Relaxed crystal structures

NaLa2FeO6 (R-3), relaxed in r2SCAN+U:
{"group": "R-3", "cell": {"a": 5.683, "c": 13.209}, "sites": [["Na", "3a", 0, 0, 0], ["La", "6c", 0, 0, 0.253], ["Fe", "3b", 0, 0, 0.5], ["O", "18f", 0.0379, 0.4407, 0.2468]]}

FeSbO4 (I41md), relaxed in r2SCANh:
{"group": "I4_1md", "cell": {"a": 6.528, "c": 6.159}, "sites": [["Fe", "4a", 0, 0, 0], ["Sb", "4a", 0, 0, 0.5171], ["O", "8b", 0, 0.3028, 0.0056], ["O", "8b", 0, 0.3068, 0.5175]]}
